Relaxed structures from a DFT study of the reaction Ge2H6(g) → GeH3* + GeH3* (dissociative adsorption) at the two atoms of one dimer (bare Si and bare Si) on otherwise H-covered Si(001)-2×1, with one Sb atom just under the site

They can include metastable forms and reference structures, such as a clean host or a free molecule. Learned potentials proposed many of the starting structures, and made any amorphous part.

A slab (Ge2H52SbSi111, net moment 1 μB), relaxed in r2SCAN+rVV10 with the first 64 atoms held:
166
Lattice="15.3748 0 0 0 15.3748 0 0 0 27.5" pbc="T T F"
H 1.922 0.789 6
H 5.766 0.789 6
H 9.609 0.789 6
H 13.453 0.789 6
H 1.922 3.055 6
H 5.766 3.055 6
H 9.609 3.055 6
H 13.453 3.055 6
H 1.922 4.633 6
H 5.766 4.633 6
H 9.609 4.633 6
H 13.453 4.633 6
H 1.922 6.899 6
H 5.766 6.899 6
H 9.609 6.899 6
H 13.453 6.899 6
H 1.922 8.476 6
H 5.766 8.476 6
H 9.609 8.476 6
H 13.453 8.476 6
H 1.922 10.742 6
H 5.766 10.742 6
H 9.609 10.742 6
H 13.453 10.742 6
H 1.922 12.32 6
H 5.766 12.32 6
H 9.609 12.32 6
H 13.453 12.32 6
H 1.922 14.586 6
H 5.766 14.586 6
H 9.609 14.586 6
H 13.453 14.586 6
Si 1.922 1.922 6.968
Si 5.766 1.922 6.968
Si 9.609 1.922 6.968
Si 13.453 1.922 6.968
Si 1.922 5.766 6.968
Si 5.766 5.766 6.968
Si 9.609 5.766 6.968
Si 13.453 5.766 6.968
Si 1.922 9.609 6.968
Si 5.766 9.609 6.968
Si 9.609 9.609 6.968
Si 13.453 9.609 6.968
Si 1.922 13.453 6.968
Si 5.766 13.453 6.968
Si 9.609 13.453 6.968
Si 13.453 13.453 6.968
Si 0 1.922 8.327
Si 3.844 1.922 8.327
Si 7.687 1.922 8.327
Si 11.531 1.922 8.327
Si 0 5.766 8.327
Si 3.844 5.766 8.327
Si 7.687 5.766 8.327
Si 11.531 5.766 8.327
Si 0 9.609 8.327
Si 3.844 9.609 8.327
Si 7.687 9.609 8.327
Si 11.531 9.609 8.327
Si 0 13.453 8.327
Si 3.844 13.453 8.327
Si 7.687 13.453 8.327
Si 11.531 13.453 8.327
Si 3.878 0 9.685
Si 7.656 0.001 9.683
Si 11.567 0 9.681
Si 15.345 -0.001 9.682
Si 3.861 3.84 9.678
Si 7.653 3.844 9.68
Si 11.565 3.843 9.685
Si 15.332 3.844 9.685
Si 3.868 7.691 9.681
Si 7.662 7.685 9.69
Si 11.568 7.689 9.684
Si 15.336 7.688 9.686
Si 3.885 11.529 9.69
Si 7.659 11.532 9.685
Si 11.565 11.531 9.685
Si 15.345 11.531 9.684
Si 1.91 3.841 10.959
Si 9.605 3.831 10.956
Si 1.915 7.692 10.96
Si 9.62 7.709 10.968
Si 1.926 11.529 10.957
Si 9.611 11.522 10.959
Si 1.923 15.372 10.959
Si 9.612 15.371 10.953
Si 5.756 3.816 11.106
Si 13.448 3.852 11.138
Si 5.758 7.72 11.116
Si 13.451 7.691 11.137
Si 5.777 11.519 11.135
Si 13.457 11.528 11.126
Si 5.768 15.37 11.126
Si 13.458 15.371 11.121
Si 9.703 5.764 12.244
Si 1.92 1.92 12.275
Si 9.618 1.914 12.273
Si 1.884 5.766 12.27
Si 1.929 9.612 12.28
Si 9.611 9.617 12.303
Si 9.613 13.45 12.263
Si 1.926 13.45 12.275
Si 5.631 5.76 12.444
Si 5.761 1.915 12.535
Si 13.46 1.917 12.519
Si 13.454 9.613 12.538
Si 5.772 13.449 12.527
Si 13.457 13.451 12.524
Si 13.441 5.776 12.552
Si 5.811 9.611 12.567
Si 0.109 1.918 13.77
Si 3.729 1.919 13.772
Si 7.803 1.885 13.761
Si 11.436 1.911 13.76
Si 0.095 5.77 13.79
Si 3.683 5.763 13.765
Si 11.425 5.797 13.823
Si 7.841 9.549 13.834
Si 0.115 9.612 13.775
Si 3.754 9.614 13.761
Si 11.433 9.613 13.785
Si 0.113 13.449 13.768
Si 7.805 13.44 13.759
Si 11.424 13.45 13.755
Si 3.74 13.45 13.767
Sb 7.764 5.89 13.917
Si 0.708 3.839 14.996
Si 3.115 3.837 14.991
Si 10.863 3.824 14.999
Si 0.742 7.694 14.991
Si 3.143 7.698 14.982
Si 10.691 7.727 14.959
Si 0.727 11.532 14.993
Si 3.135 11.529 14.989
Si 8.404 11.527 14.978
Si 10.813 11.543 14.987
Si 8.415 15.348 14.983
Si 0.718 15.371 14.988
Si 3.127 15.369 14.989
Si 10.823 15.366 14.98
Si 8.467 3.703 15.082
Si 8.329 7.89 15.512
H 13.4 5.932 16.203
H 13.436 9.444 16.186
H 3.664 0.001 16.382
H 0.179 3.829 16.392
H 11.402 3.789 16.389
H 3.661 3.856 16.38
H 0.256 7.698 16.402
H 3.688 7.673 16.371
H 0.195 11.533 16.389
H 3.673 11.533 16.381
H 7.881 11.557 16.377
H 11.348 11.585 16.379
H 0.183 15.373 16.382
H 7.875 15.367 16.375
H 11.36 15.371 16.373
H 7.93 3.713 16.473
Ge 13.147 6.498 17.601
Ge 13.096 8.903 17.574
H 11.712 9.41 17.963
H 11.822 5.937 18.109
H 14.269 5.991 18.507
H 14.121 9.469 18.558

A slab (Ge2H52SbSi111, net moment 1 μB), relaxed in r2SCAN+rVV10 with the first 64 atoms held:
166
Lattice="15.3748 0 0 0 15.3748 0 0 0 27.5" pbc="T T F"
H 1.922 0.789 6
H 5.766 0.789 6
H 9.609 0.789 6
H 13.453 0.789 6
H 1.922 3.055 6
H 5.766 3.055 6
H 9.609 3.055 6
H 13.453 3.055 6
H 1.922 4.633 6
H 5.766 4.633 6
H 9.609 4.633 6
H 13.453 4.633 6
H 1.922 6.899 6
H 5.766 6.899 6
H 9.609 6.899 6
H 13.453 6.899 6
H 1.922 8.476 6
H 5.766 8.476 6
H 9.609 8.476 6
H 13.453 8.476 6
H 1.922 10.742 6
H 5.766 10.742 6
H 9.609 10.742 6
H 13.453 10.742 6
H 1.922 12.32 6
H 5.766 12.32 6
H 9.609 12.32 6
H 13.453 12.32 6
H 1.922 14.586 6
H 5.766 14.586 6
H 9.609 14.586 6
H 13.453 14.586 6
Si 1.922 1.922 6.968
Si 5.766 1.922 6.968
Si 9.609 1.922 6.968
Si 13.453 1.922 6.968
Si 1.922 5.766 6.968
Si 5.766 5.766 6.968
Si 9.609 5.766 6.968
Si 13.453 5.766 6.968
Si 1.922 9.609 6.968
Si 5.766 9.609 6.968
Si 9.609 9.609 6.968
Si 13.453 9.609 6.968
Si 1.922 13.453 6.968
Si 5.766 13.453 6.968
Si 9.609 13.453 6.968
Si 13.453 13.453 6.968
Si 0 1.922 8.327
Si 3.844 1.922 8.327
Si 7.687 1.922 8.327
Si 11.531 1.922 8.327
Si 0 5.766 8.327
Si 3.844 5.766 8.327
Si 7.687 5.766 8.327
Si 11.531 5.766 8.327
Si 0 9.609 8.327
Si 3.844 9.609 8.327
Si 7.687 9.609 8.327
Si 11.531 9.609 8.327
Si 0 13.453 8.327
Si 3.844 13.453 8.327
Si 7.687 13.453 8.327
Si 11.531 13.453 8.327
Si 3.879 0 9.686
Si 7.656 0.001 9.684
Si 11.567 0 9.681
Si 15.346 -0.001 9.681
Si 3.862 3.84 9.679
Si 7.652 3.845 9.682
Si 11.564 3.843 9.683
Si 15.333 3.844 9.684
Si 3.869 7.691 9.681
Si 7.661 7.684 9.692
Si 11.567 7.689 9.683
Si 15.337 7.688 9.684
Si 3.886 11.529 9.69
Si 7.657 11.531 9.686
Si 11.564 11.531 9.684
Si 15.346 11.531 9.683
Si 1.911 3.841 10.959
Si 9.606 3.829 10.955
Si 1.916 7.692 10.959
Si 9.621 7.707 10.969
Si 1.927 11.53 10.957
Si 9.612 11.523 10.958
Si 1.924 15.372 10.959
Si 9.612 15.37 10.954
Si 5.754 3.818 11.111
Si 13.447 3.85 11.133
Si 5.758 7.719 11.121
Si 13.451 7.691 11.132
Si 5.775 11.519 11.139
Si 13.457 11.531 11.121
Si 5.769 15.37 11.13
Si 13.458 15.37 11.118
Si 9.701 5.762 12.246
Si 1.921 1.919 12.275
Si 9.619 1.913 12.274
Si 1.885 5.767 12.268
Si 1.93 9.611 12.279
Si 9.61 9.618 12.302
Si 9.613 13.449 12.266
Si 1.927 13.451 12.275
Si 5.762 1.917 12.539
Si 13.461 1.916 12.515
Si 5.628 5.762 12.453
Si 13.44 5.773 12.542
Si 13.455 9.615 12.527
Si 5.773 13.448 12.532
Si 13.457 13.452 12.521
Si 5.806 9.611 12.573
Si 0.108 1.917 13.767
Si 3.728 1.919 13.774
Si 7.806 1.888 13.766
Si 11.439 1.91 13.757
Si 0.091 5.77 13.779
Si 3.675 5.768 13.775
Si 11.43 5.795 13.82
Si 0.111 9.613 13.764
Si 3.745 9.61 13.771
Si 7.841 9.553 13.833
Si 11.438 9.616 13.778
Si 3.739 13.45 13.769
Si 7.807 13.439 13.765
Si 0.111 13.45 13.764
Si 11.427 13.45 13.755
Sb 7.766 5.888 13.925
Si 0.7 3.841 14.99
Si 3.108 3.837 14.993
Si 10.875 3.822 15.001
Si 0.705 7.695 14.993
Si 3.113 7.699 14.996
Si 10.71 7.73 14.954
Si 0.72 11.531 14.987
Si 3.128 11.529 14.991
Si 8.413 11.525 14.985
Si 10.823 11.542 14.988
Si 8.419 15.349 14.985
Si 0.716 15.37 14.987
Si 3.124 15.369 14.99
Si 10.827 15.367 14.98
Si 8.477 3.702 15.091
Si 8.337 7.896 15.506
H 3.659 0 16.384
H 0.164 3.835 16.383
H 11.435 3.788 16.383
H 3.65 3.855 16.384
H 0.167 7.697 16.385
H 3.656 7.673 16.386
H 0.181 11.532 16.38
H 3.662 11.534 16.385
H 7.89 11.55 16.385
H 11.375 11.572 16.374
H 0.179 15.372 16.38
H 7.881 15.369 16.378
H 11.366 15.373 16.372
H 7.939 3.705 16.482
H 9.765 5.735 17.505
H 10.207 9.577 17.679
H 12.108 6.369 17.987
Ge 10.676 6.431 18.513
Ge 9.994 8.7 18.908
H 8.525 8.755 19.305
H 10.616 5.646 19.824
H 10.831 9.273 20.052

A slab (H46SbSi111, net moment 1 μB), relaxed in r2SCAN+rVV10 with the first 64 atoms held:
158
Lattice="15.3748 0 0 0 15.3748 0 0 0 27.5" pbc="T T F"
H 1.922 0.789 6
H 5.766 0.789 6
H 9.609 0.789 6
H 13.453 0.789 6
H 1.922 3.055 6
H 5.766 3.055 6
H 9.609 3.055 6
H 13.453 3.055 6
H 1.922 4.633 6
H 5.766 4.633 6
H 9.609 4.633 6
H 13.453 4.633 6
H 1.922 6.899 6
H 5.766 6.899 6
H 9.609 6.899 6
H 13.453 6.899 6
H 1.922 8.476 6
H 5.766 8.476 6
H 9.609 8.476 6
H 13.453 8.476 6
H 1.922 10.742 6
H 5.766 10.742 6
H 9.609 10.742 6
H 13.453 10.742 6
H 1.922 12.32 6
H 5.766 12.32 6
H 9.609 12.32 6
H 13.453 12.32 6
H 1.922 14.586 6
H 5.766 14.586 6
H 9.609 14.586 6
H 13.453 14.586 6
Si 1.922 1.922 6.968
Si 5.766 1.922 6.968
Si 9.609 1.922 6.968
Si 13.453 1.922 6.968
Si 1.922 5.766 6.968
Si 5.766 5.766 6.968
Si 9.609 5.766 6.968
Si 13.453 5.766 6.968
Si 1.922 9.609 6.968
Si 5.766 9.609 6.968
Si 9.609 9.609 6.968
Si 13.453 9.609 6.968
Si 1.922 13.453 6.968
Si 5.766 13.453 6.968
Si 9.609 13.453 6.968
Si 13.453 13.453 6.968
Si 0 1.922 8.327
Si 3.844 1.922 8.327
Si 7.687 1.922 8.327
Si 11.531 1.922 8.327
Si 0 5.766 8.327
Si 3.844 5.766 8.327
Si 7.687 5.766 8.327
Si 11.531 5.766 8.327
Si 0 9.609 8.327
Si 3.844 9.609 8.327
Si 7.687 9.609 8.327
Si 11.531 9.609 8.327
Si 0 13.453 8.327
Si 3.844 13.453 8.327
Si 7.687 13.453 8.327
Si 11.531 13.453 8.327
Si 3.879 0 9.685
Si 7.657 0.001 9.685
Si 11.567 0 9.681
Si 15.345 -0.001 9.682
Si 3.862 3.84 9.678
Si 7.652 3.845 9.682
Si 11.564 3.842 9.683
Si 15.333 3.844 9.684
Si 3.869 7.691 9.68
Si 7.66 7.685 9.691
Si 11.566 7.689 9.683
Si 15.337 7.688 9.684
Si 3.886 11.529 9.69
Si 7.658 11.531 9.687
Si 11.564 11.532 9.684
Si 15.346 11.531 9.683
Si 1.911 3.841 10.959
Si 9.605 3.83 10.956
Si 1.916 7.693 10.958
Si 9.62 7.709 10.967
Si 1.927 11.53 10.957
Si 9.611 11.523 10.96
Si 1.924 15.372 10.958
Si 9.614 15.371 10.956
Si 5.754 3.818 11.111
Si 13.447 3.849 11.134
Si 5.757 7.72 11.12
Si 13.45 7.691 11.131
Si 5.776 11.517 11.14
Si 13.456 11.532 11.121
Si 5.769 15.37 11.129
Si 13.457 15.371 11.12
Si 9.7 5.765 12.243
Si 1.92 1.919 12.274
Si 9.62 1.915 12.277
Si 1.885 5.767 12.267
Si 1.93 9.611 12.278
Si 9.61 9.616 12.302
Si 9.615 13.449 12.268
Si 1.927 13.451 12.274
Si 5.762 1.916 12.538
Si 13.46 1.916 12.518
Si 5.627 5.763 12.451
Si 13.44 5.774 12.541
Si 13.454 9.616 12.527
Si 5.773 13.448 12.53
Si 13.456 13.452 12.523
Si 5.809 9.608 12.575
Si 0.108 1.917 13.767
Si 3.728 1.919 13.773
Si 7.805 1.886 13.765
Si 11.438 1.911 13.764
Si 0.092 5.77 13.778
Si 3.675 5.768 13.774
Si 11.429 5.797 13.816
Si 7.844 9.548 13.839
Si 0.111 9.613 13.763
Si 3.746 9.609 13.77
Si 11.438 9.614 13.777
Si 3.739 13.449 13.768
Si 7.806 13.439 13.763
Si 11.427 13.449 13.761
Si 0.112 13.45 13.764
Sb 7.765 5.892 13.921
Si 0.701 3.841 14.989
Si 3.109 3.837 14.992
Si 10.869 3.829 15
Si 0.706 7.694 14.992
Si 3.114 7.699 14.995
Si 10.71 7.728 14.957
Si 0.721 11.531 14.987
Si 3.129 11.529 14.99
Si 8.41 11.525 14.982
Si 10.82 11.537 14.989
Si 8.417 15.348 14.986
Si 0.717 15.37 14.987
Si 3.125 15.369 14.99
Si 10.824 15.367 14.984
Si 8.472 3.705 15.085
Si 8.344 7.888 15.513
H 3.66 0 16.383
H 0.166 3.835 16.382
H 11.415 3.817 16.389
H 3.651 3.855 16.382
H 0.168 7.696 16.384
H 3.657 7.672 16.385
H 0.183 11.532 16.379
H 3.663 11.534 16.384
H 7.888 11.555 16.381
H 11.362 11.554 16.38
H 0.18 15.372 16.38
H 7.877 15.368 16.378
H 11.361 15.372 16.377
H 7.937 3.715 16.476
